Relaxed point defects in V4SiZr4Ge3 (P4mm)

Each is one defect in a periodic cell, named by the atoms that it adds and removes. Nearby atoms may have rearranged, and its site needn't be the most stable one. Unless it was free, the lattice is the bulk crystal's, which may come from another functional.

One Zr vacancy (Ge24Si8V32Zr31), relaxed in r2SCAN:
95
Lattice="7.4893 -7.4893 0 -7.4893 -7.4893 0 0 0 -14.5123" pbc="T T T"
V 0 -13.101 -14.511
V -5.612 -7.489 -14.511
V 5.612 -7.489 -14.511
V 0 -1.877 -14.511
Si 0 -11.232 -12.714
Si -3.743 -7.489 -12.714
Si 0 -7.489 -12.717
Si 3.743 -7.489 -12.714
Si -3.745 -3.745 -12.718
Si 0 -3.746 -12.714
Si 3.745 -3.745 -12.718
Si 0 0 -12.714
Zr -1.872 -9.361 -12.016
Zr 1.872 -9.361 -12.016
Zr -5.617 -5.617 -12.017
Zr -1.872 -5.617 -12.016
Zr 1.872 -5.617 -12.016
Zr 5.617 -5.617 -12.017
Zr -1.872 -1.872 -12.017
Zr 1.872 -1.872 -12.017
Zr 0 -11.228 -9.892
Zr -3.739 -7.489 -9.892
Zr 0 -7.489 -9.885
Zr 3.739 -7.489 -9.892
Zr 0 -3.75 -9.892
Zr -3.745 -3.745 -9.883
Zr 3.745 -3.745 -9.883
Zr 0 0 -9.886
Ge -1.875 -9.365 -9.152
Ge 1.875 -9.365 -9.152
Ge -5.622 -5.622 -9.159
Ge -1.875 -5.614 -9.152
Ge 1.875 -5.614 -9.152
Ge 5.622 -5.622 -9.159
Ge -1.867 -1.867 -9.159
Ge 1.867 -1.867 -9.159
V 0 -13.108 -7.293
V -1.876 -11.246 -7.289
V 1.876 -11.246 -7.289
V -3.757 -9.365 -7.289
V 0 -9.363 -7.294
V 3.757 -9.365 -7.289
V -5.618 -7.489 -7.293
V -1.874 -7.489 -7.294
V 1.874 -7.489 -7.294
V 5.618 -7.489 -7.293
V -3.757 -5.613 -7.289
V 0 -5.615 -7.294
V 3.757 -5.613 -7.289
V -1.876 -3.732 -7.289
V 1.876 -3.732 -7.289
V 0 -1.87 -7.293
Ge -1.874 -9.364 -5.434
Ge 1.874 -9.364 -5.434
Ge -5.671 -5.672 -5.409
Ge 5.671 -5.672 -5.409
Ge -1.874 -5.614 -5.434
Ge 1.874 -5.614 -5.434
Ge -1.818 -1.818 -5.409
Ge 1.818 -1.818 -5.409
Zr 0 -11.23 -4.736
Zr -3.739 -7.489 -4.737
Zr 0 -7.489 -4.728
Zr 3.739 -7.489 -4.737
Zr -3.745 -3.745 -4.743
Zr 0 -3.749 -4.736
Zr 3.745 -3.745 -4.743
Zr -1.87 -9.36 -2.583
Zr 1.87 -9.36 -2.583
Zr -5.614 -5.614 -2.579
Zr -1.87 -5.619 -2.583
Zr 1.87 -5.619 -2.583
Zr 5.614 -5.614 -2.579
Zr -1.876 -1.876 -2.579
Zr 1.876 -1.876 -2.579
Ge 0 -11.242 -1.891
Ge -3.753 -7.489 -1.891
Ge 0 -7.489 -1.878
Ge 3.753 -7.489 -1.891
Ge -3.745 -3.745 -1.879
Ge 0 -3.736 -1.891
Ge 3.745 -3.745 -1.879
Ge 0 0 -1.874
V -1.868 -11.237 -0.012
V 1.868 -11.237 -0.012
V -3.747 -9.358 -0.013
V 0 -9.365 -0.01
V 3.747 -9.358 -0.013
V -1.876 -7.489 -0.01
V 1.876 -7.489 -0.01
V -3.747 -5.621 -0.013
V 0 -5.614 -0.01
V 3.747 -5.621 -0.013
V -1.868 -3.742 -0.012
V 1.868 -3.742 -0.012

One V vacancy (Ge24Si8V31Zr32, net moment 2.4 μB), relaxed in r2SCAN:
95
Lattice="7.4893 -7.4893 0 -7.4893 -7.4893 0 0 0 -14.5123" pbc="T T T"
Si 0 -11.231 -12.713
Si 3.745 -11.231 -12.713
Si -7.486 -7.489 -12.704
Si -3.748 -7.489 -12.704
Si -0.005 -7.489 -12.715
Si 3.749 -7.489 -12.715
Si 0 -3.747 -12.713
Si 3.745 -3.747 -12.713
Zr -1.868 -13.106 -12.016
Zr 1.872 -13.099 -12.014
Zr -1.877 -9.362 -12.016
Zr 1.872 -9.357 -12.023
Zr -1.877 -5.616 -12.016
Zr 1.872 -5.622 -12.023
Zr -1.868 -1.873 -12.016
Zr 1.872 -1.88 -12.014
Zr 0.001 -11.235 -9.889
Zr -7.482 -7.489 -9.868
Zr -3.752 -7.489 -9.868
Zr 0 -7.489 -9.891
Zr 3.745 -7.489 -9.891
Zr -3.746 -3.745 -9.889
Zr 0.001 -3.744 -9.889
Zr 3.744 -3.744 -9.889
Ge 1.872 -13.098 -9.15
Ge -1.871 -9.362 -9.154
Ge 1.872 -9.359 -9.167
Ge -1.871 -5.616 -9.154
Ge 1.872 -5.62 -9.167
Ge 5.615 -5.616 -9.154
Ge -1.874 -1.873 -9.154
Ge 1.872 -1.88 -9.15
V 0.022 -13.138 -7.301
V -1.872 -11.234 -7.3
V 1.872 -11.225 -7.301
V 0.014 -9.362 -7.301
V 3.731 -9.362 -7.301
V -3.767 -9.33 -7.301
V -1.832 -7.489 -7.301
V 1.872 -7.489 -7.301
V 5.576 -7.489 -7.301
V -3.767 -5.648 -7.301
V 0.014 -5.617 -7.301
V 3.731 -5.617 -7.301
V 1.872 -3.753 -7.301
V -1.872 -3.745 -7.3
V 0.022 -1.841 -7.301
Ge 1.872 -13.097 -5.447
Ge -1.87 -9.362 -5.444
Ge 1.872 -9.359 -5.431
Ge -1.87 -5.616 -5.444
Ge 1.872 -5.62 -5.431
Ge 5.615 -5.616 -5.444
Ge -1.874 -1.873 -5.444
Ge 1.872 -1.881 -5.447
Zr 0 -11.234 -4.723
Zr -7.484 -7.489 -4.744
Zr -3.75 -7.489 -4.744
Zr 0 -7.489 -4.721
Zr 3.745 -7.489 -4.721
Zr -3.745 -3.745 -4.723
Zr 0 -3.744 -4.723
Zr 3.744 -3.744 -4.723
Zr -1.868 -13.105 -2.589
Zr 1.872 -13.1 -2.592
Zr -1.877 -9.362 -2.589
Zr 1.872 -9.357 -2.581
Zr -1.877 -5.616 -2.589
Zr 1.872 -5.622 -2.581
Zr -1.868 -1.873 -2.589
Zr 1.872 -1.879 -2.592
Ge 0 -11.231 -1.876
Ge 3.744 -11.231 -1.876
Ge -7.486 -7.489 -1.886
Ge -3.748 -7.489 -1.886
Ge -0.005 -7.489 -1.874
Ge 3.749 -7.489 -1.874
Ge 0 -3.747 -1.876
Ge 3.744 -3.747 -1.876
V 0.006 -13.108 -0.005
V -1.872 -11.234 -0.006
V 1.872 -11.226 -0.006
V -3.75 -9.36 -0.005
V -0.008 -9.359 -0.006
V 3.753 -9.359 -0.006
V -5.617 -7.489 -0.005
V -1.881 -7.489 -0.005
V 1.872 -7.489 -0.005
V 5.625 -7.489 -0.005
V -3.75 -5.618 -0.005
V -0.008 -5.62 -0.006
V 3.753 -5.62 -0.006
V 1.872 -3.753 -0.006
V -1.872 -3.745 -0.006
V 0.006 -1.871 -0.005

One Ge vacancy (Ge23Si8V32Zr32), relaxed in r2SCAN:
95
Lattice="7.4893 -7.4893 0 -7.4893 -7.4893 0 0 0 -14.5123" pbc="T T T"
Si 0 -11.227 -12.714
Si -3.738 -7.489 -12.714
Si 0 -7.489 -12.717
Si 3.738 -7.489 -12.714
Si 0 -3.751 -12.714
Si -3.745 -3.745 -12.71
Si 3.745 -3.745 -12.71
Si 0 0 -12.746
Zr -1.874 -9.363 -12.017
Zr 1.874 -9.363 -12.017
Zr -5.619 -5.619 -12.019
Zr -1.874 -5.615 -12.017
Zr 1.874 -5.615 -12.017
Zr 5.619 -5.619 -12.019
Zr -1.87 -1.87 -12.019
Zr 1.87 -1.87 -12.019
Zr 0 -11.235 -9.886
Zr -3.745 -7.489 -9.886
Zr 0 -7.489 -9.884
Zr 3.745 -7.489 -9.886
Zr -3.745 -3.745 -9.884
Zr 0 -3.744 -9.886
Zr 3.745 -3.745 -9.884
Zr 0 0 -9.898
Ge -1.873 -9.362 -9.157
Ge 1.873 -9.362 -9.157
Ge -5.619 -5.619 -9.158
Ge -1.873 -5.616 -9.157
Ge 1.873 -5.616 -9.157
Ge 5.619 -5.619 -9.158
Ge -1.87 -1.87 -9.158
Ge 1.87 -1.87 -9.158
V 0 -13.113 -7.294
V -1.871 -11.236 -7.298
V 1.871 -11.236 -7.298
V -3.747 -9.36 -7.298
V 0 -9.361 -7.299
V 3.747 -9.36 -7.298
V -5.624 -7.489 -7.294
V -1.871 -7.489 -7.299
V 1.871 -7.489 -7.299
V 5.624 -7.489 -7.294
V -3.747 -5.618 -7.298
V 0 -5.618 -7.299
V 3.747 -5.618 -7.298
V -1.871 -3.742 -7.298
V 1.871 -3.742 -7.298
V 0 -1.865 -7.294
Ge -1.872 -9.362 -5.437
Ge 1.872 -9.362 -5.437
Ge -5.617 -5.618 -5.432
Ge -1.872 -5.617 -5.437
Ge 1.872 -5.617 -5.437
Ge 5.617 -5.618 -5.432
Ge -1.872 -1.872 -5.432
Ge 1.872 -1.872 -5.432
Zr 0 -11.242 -4.715
Zr -3.752 -7.489 -4.715
Zr 0 -7.489 -4.721
Zr 3.752 -7.489 -4.715
Zr -3.745 -3.745 -4.722
Zr 0 -3.737 -4.715
Zr 3.745 -3.745 -4.722
Zr 0 0 -4.721
Zr -1.871 -9.361 -2.587
Zr 1.871 -9.361 -2.587
Zr -5.626 -5.626 -2.575
Zr -1.871 -5.618 -2.587
Zr 1.871 -5.618 -2.587
Zr 5.626 -5.626 -2.575
Zr -1.864 -1.864 -2.575
Zr 1.864 -1.864 -2.575
Ge 0 -11.25 -1.877
Ge -3.76 -7.489 -1.877
Ge 0 -7.489 -1.872
Ge 3.76 -7.489 -1.877
Ge -3.745 -3.745 -1.889
Ge 0 -3.729 -1.877
Ge 3.745 -3.745 -1.889
V 0 -13.11 -0.017
V -1.874 -11.232 -0.006
V 1.874 -11.232 -0.006
V -3.742 -9.364 -0.006
V 0 -9.361 -0.004
V 3.742 -9.364 -0.006
V -5.619 -7.489 -0.016
V -1.871 -7.489 -0.004
V 1.871 -7.489 -0.004
V 5.619 -7.489 -0.016
V -3.742 -5.615 -0.006
V 0 -5.618 -0.004
V 3.742 -5.615 -0.006
V -1.874 -3.746 -0.006
V 1.874 -3.746 -0.006
V 0 -1.869 -0.017

One Si vacancy (Ge24Si7V32Zr32), relaxed in r2SCAN:
95
Lattice="7.4893 -7.4893 0 -7.4893 -7.4893 0 0 0 -14.5123" pbc="T T T"
V 0 -13.097 -14.505
V -5.607 -7.489 -14.506
V 5.607 -7.489 -14.506
V 0 -1.881 -14.505
Si 0 -11.244 -12.707
Si -3.754 -7.489 -12.707
Si 0 -7.489 -12.716
Si 3.754 -7.489 -12.707
Si -3.745 -3.745 -12.71
Si 0 -3.735 -12.707
Si 3.745 -3.745 -12.71
Zr -1.871 -9.361 -12.017
Zr 1.871 -9.361 -12.017
Zr -5.603 -5.603 -12.03
Zr -1.871 -5.618 -12.017
Zr 1.871 -5.618 -12.017
Zr 5.603 -5.603 -12.03
Zr -1.886 -1.886 -12.03
Zr 1.886 -1.886 -12.03
Zr 0 -11.24 -9.896
Zr -3.75 -7.489 -9.896
Zr 0 -7.489 -9.888
Zr 3.75 -7.489 -9.896
Zr -3.745 -3.745 -9.89
Zr 0 -3.739 -9.896
Zr 3.745 -3.745 -9.89
Zr 0 0 -9.888
Ge -1.872 -9.361 -9.161
Ge 1.872 -9.361 -9.161
Ge -5.619 -5.619 -9.169
Ge -1.872 -5.617 -9.161
Ge 1.872 -5.617 -9.161
Ge 5.619 -5.619 -9.169
Ge -1.871 -1.87 -9.169
Ge 1.871 -1.87 -9.169
V 0 -13.115 -7.308
V -1.87 -11.237 -7.304
V 1.87 -11.237 -7.304
V -3.748 -9.36 -7.304
V 0 -9.36 -7.302
V 3.748 -9.36 -7.304
V -5.625 -7.489 -7.308
V -1.871 -7.489 -7.302
V 1.871 -7.489 -7.302
V 5.625 -7.489 -7.308
V -3.748 -5.619 -7.304
V 0 -5.618 -7.302
V 3.748 -5.619 -7.304
V -1.87 -3.741 -7.304
V 1.87 -3.741 -7.304
V 0 -1.864 -7.308
Ge -1.873 -9.363 -5.442
Ge 1.873 -9.363 -5.442
Ge -5.619 -5.619 -5.44
Ge -1.873 -5.616 -5.442
Ge 1.873 -5.616 -5.442
Ge 5.619 -5.619 -5.44
Ge -1.87 -1.87 -5.44
Ge 1.87 -1.87 -5.44
Zr 0 -11.235 -4.725
Zr -3.746 -7.489 -4.725
Zr 0 -7.489 -4.728
Zr 3.746 -7.489 -4.725
Zr -3.745 -3.745 -4.727
Zr 0 -3.744 -4.725
Zr 3.745 -3.745 -4.727
Zr 0 0 -4.71
Zr -1.874 -9.363 -2.589
Zr 1.874 -9.363 -2.589
Zr -5.62 -5.62 -2.586
Zr -1.874 -5.615 -2.589
Zr 1.874 -5.615 -2.589
Zr 5.62 -5.62 -2.586
Zr -1.87 -1.87 -2.586
Zr 1.87 -1.87 -2.586
Ge 0 -11.227 -1.876
Ge -3.737 -7.489 -1.876
Ge 0 -7.489 -1.874
Ge 3.737 -7.489 -1.876
Ge 0 -3.751 -1.876
Ge -3.745 -3.745 -1.876
Ge 3.745 -3.745 -1.876
Ge 0 0 -1.833
V -1.87 -11.231 -0.004
V 1.87 -11.231 -0.004
V -3.742 -9.359 -0.004
V 0 -9.358 -0.007
V 3.742 -9.359 -0.004
V -1.869 -7.489 -0.007
V 1.869 -7.489 -0.007
V -3.742 -5.619 -0.004
V 0 -5.62 -0.007
V 3.742 -5.619 -0.004
V -1.87 -3.747 -0.004
V 1.87 -3.747 -0.004
